Hexagonal LuHI2 from first principles

This crystal was modelled from LaHI2 (P63/mmc; itself a constructed crystal) by replacing La by Lu.

How was it computed?
Structure relaxed by rev-vdW-DF2 in the program VASP. Also run on that structure: the hybrid HSE06+D3(BJ) (VASP) and rev-vdW-DF2+SOC (VASP).

Computing times, on virtual CPUs of a shared Intel Xeon server
Method | k-points | One run
rev-vdW-DF2 (VASP) | 10×10×2 | not given
rev-vdW-DF2+SOC (VASP) | 10×10×2 | not given
r2SCAN+D3(BJ) (GPAW) | 10×10×2 | 9.5 min on 8 CPUs
r2SCAN-L (VASP) | 10×10×2 | not given
HSE12s (VASP) | 4×4×1 | not given
HSE06+D3(BJ) (VASP) | 10×10×2 | not given
HSE06+BSE (VASP) | 7×7×2 | not given
One run is the wall time to compute the 8-atom cell from scratch, at fixed geometry with those k-points, plus any analysis of its bands, orbitals and charges, which differs between methods. HSE06+D3(BJ) (VASP) takes its exact exchange from every second k-point along each axis. Semilocal runs correct the energies, forces and stresses of HSE12s (VASP) for a coarse k-mesh, and a single run's time leaves them out. The time of a method with +BSE in its name includes its semilocal bands and screening, but not the run whose gap it borrows.

The formation energy's elemental references include the I2 molecule.

Where are the atoms?
data_LuHI2
_symmetry_space_group_name_H-M 'P63/mmc'
_symmetry_Int_Tables_number 194
_cell_length_a 3.896
_cell_length_b 3.896
_cell_length_c 15.334
_cell_angle_alpha 90
_cell_angle_beta 90
_cell_angle_gamma 120
loop_
_atom_site_label
_atom_site_fract_x
_atom_site_fract_y
_atom_site_fract_z
H1 0.3333 0.6667 0.25
I1 0.6667 0.3333 0.1139
Lu1 0 0 0.25

What is known of its stability?
At 0 K, local-orbital vdW-DF in the program SIESTA finds a vibration that is very soft or unstable.

What does the calculation predict?
Property | Method and value
Band gap (eV) | rev-vdW-DF2 gives 2.72, HSE06+D3(BJ) gives 3.66, rev-vdW-DF2+SOC gives 2.54
Formation energy (eV/atom) | rev-vdW-DF2 gives −1.359
Volume per atom (Å³) | rev-vdW-DF2 gives 25.19
Harmonic-mean electron mass (m_e) | rev-vdW-DF2 gives 0.597, rev-vdW-DF2+SOC gives 0.599
Harmonic-mean hole mass (m_e) | rev-vdW-DF2+SOC gives 1.19

In rev-vdW-DF2 the gap is indirect; the valence edge is mainly I p and H s; the conduction edge is mainly Lu d. Local-orbital vdW-DF in the program SIESTA disagrees on the volume per atom, giving 27.99 Å³. Excitons were added by the Bethe-Salpeter equation (HSE06+BSE, in VASP), on PBEsol bands moved rigidly to the gap of HSE06+D3(BJ). The equation's k-mesh and limited bands can put its refractive index 5% off, or 10% near the absorption edge. HSE06's gap is often 1 to 3 eV too narrow in a wide-gap crystal, and about 1 eV in a thin film, which puts the excitons too low by as much, and an index up to 15% too high. In HSE06+BSE, the mean refractive index at 589 nm is 2.65.